Relaxed point defects in Pt7Sc (Fm-3m)

Each is one defect in a periodic cell, named by the atoms that it adds and removes. Nearby atoms may have rearranged, and its site needn't be the most stable one. Unless it was free, the lattice is the bulk crystal's, which may come from another functional.

One Pt vacancy (Pt41Sc6), relaxed in r2SCAN:
47
Lattice="7.924 3.962 -3.962 3.962 -7.924 -3.962 -7.924 3.962 -3.962" pbc="T T T"
Pt 3.966 -1.962 -9.911
Pt 1.993 0.039 -9.907
Pt 1.992 3.925 -9.898
Sc 3.966 0.093 -8.017
Pt 1.993 1.983 -7.963
Sc 0.014 -3.963 -7.921
Pt 3.962 -3.96 -7.922
Sc 7.91 -3.959 -7.925
Pt -3.962 -3.898 -7.86
Pt -1.993 -1.983 -7.885
Pt 1.996 -1.964 -7.933
Pt 5.929 -1.968 -7.936
Pt 9.915 -1.988 -7.887
Pt 0 0 -7.924
Pt -1.996 1.964 -7.915
Sc -0.014 3.963 -7.927
Pt -1.992 -3.925 -5.95
Pt 1.996 0.009 -5.96
Pt 5.929 0.012 -5.956
Pt 3.966 1.987 -5.962
Pt 1.993 3.961 -5.968
Pt 3.958 -5.949 -5.924
Pt 1.994 -3.974 -5.93
Pt 5.928 -3.971 -5.926
Pt 0.013 -1.983 -5.941
Pt 3.962 -1.981 -5.943
Pt 7.911 -1.979 -5.945
Pt -1.993 -0.039 -5.941
Pt -3.966 1.962 -5.937
Pt 0 1.992 -5.932
Pt -1.981 3.962 -5.943
Pt 0 -3.962 -3.962
Pt -1.992 -1.974 -3.999
Pt -3.962 -0.064 -4.026
Sc 0.014 -0.003 -3.961
Pt 3.962 -0.002 -3.964
Pt -5.943 1.981 -3.962
Pt -1.993 1.956 -3.963
Pt 1.981 1.981 -3.962
Pt 5.955 2.006 -3.961
Sc 3.958 -4.055 -3.869
Pt 1.994 -1.994 -3.95
Pt 0 -1.974 -1.974
Pt -1.981 0 -1.981
Pt 1.969 0.001 -1.956
Pt -3.962 1.974 -1.988
Pt 3.962 1.97 -1.992
